Lu2Pd2Ge (Immm)

This crystal was derived from La2Pd2Ge (Immm; itself a constructed crystal) by replacing La by Lu.

The geometry is from r2SCAN (our DFT code, 500 eV cutoff) under symmetry constraints. Values from PBEsol (our DFT code) follow a separate relaxation.

Computing times, on virtual CPUs of a shared AMD EPYC server
Method | k-points | One run
r2SCAN (our DFT code) | 10×10×10 | 82 s on 1 CPU
PBEsol (our DFT code) | 10×10×10 | 63 s on 1 CPU
OFR2 (VASP) | 10×10×10 | not given
SCAN (GPAW) | 10×10×10 | not given
HSE06 (our DFT code) | 8×8×8 | 52 s on 8 CPUs
PBEsol+DMFT (w2dynamics) | 10×10×10 | not given
One run is the wall time to compute the 5-atom cell from scratch, at fixed geometry with those k-points, plus any analysis of its bands, orbitals and charges, which differs between methods. DMFT's k-points and times are for primitive cells, which can have fewer atoms, and one run covers its bands and all the iterations of its loop.

A machine-learned potential finds that this structure, once disturbed, distorts and gains at least 5 meV per atom. The plasma energy is the unscreened one, from the bands' slopes on the Fermi surface, which was sampled on a fine grid of its own, and not on the k-mesh. It is not the plasmon's energy, which is shifted by transitions between bands. Among metals that have been measured, Drude fits to optical data mostly come within 10% of such values for simple and noble metals. They are up to about 40% lower for transition metals and their compounds, and lower still for strongly correlated ones. The mean over directions is a root mean square. The product ρλ of resistivity and mean free path follows from the Fermi surface alone, which was sampled on a fine grid of its own, and not on the k-mesh. It assumes one mean free path λ for all electrons, and gives neither ρ nor λ by itself. The smaller it is, the less resistivity a thin film's or wire's surfaces add. As a guide to real films it is rough: among metals that have been measured, fits to resistivity against thickness match it for some, and are larger for most, at times tenfold. The mean over directions is a harmonic one.

Method | Formation energy (eV/atom) | Volume per atom (Å³) | Drude plasma energy (mean over directions), in eV | Resistivity times mean free path, ρλ (mean over directions), in 10⁻¹⁶ Ω m²
r2SCAN | −0.889 | 19.50 | 4.08 | 15.3
PBEsol | −0.867 | 19.13 | 4.32 | 13.2

It has no band gap in r2SCAN. It has none in HSE06 either. Dynamical mean-field theory (PBEsol+DMFT in w2dynamics; U = 5.1 eV and J = 0.7 eV on Pd d; no 4f states) describes the paramagnet at 600 K. Such results depend on U and J. The paramagnet is a Fermi liquid. It has a mass enhancement of 1.0 and no large unscreened d moment.

At 0 K, PBEsol finds no imaginary vibration at the zone centre, though the machine-learned potential MACE-MPA-0 finds it unstable, with imaginary vibration in a supercell of 40 atoms (down to 59i cm⁻¹).

The crystal is orthorhombic (Immm). Its primitive cell in extended XYZ format, in Å:
5
Lattice="-2.1648 2.764 4.0728 2.1648 -2.764 4.0728 2.1648 2.764 -4.0728" pbc="T T T"
Ge 2.165 0 0
Pd 0 1.445 0
Pd 0 4.083 0
Lu 0 0 2.451
Lu 0 0 5.695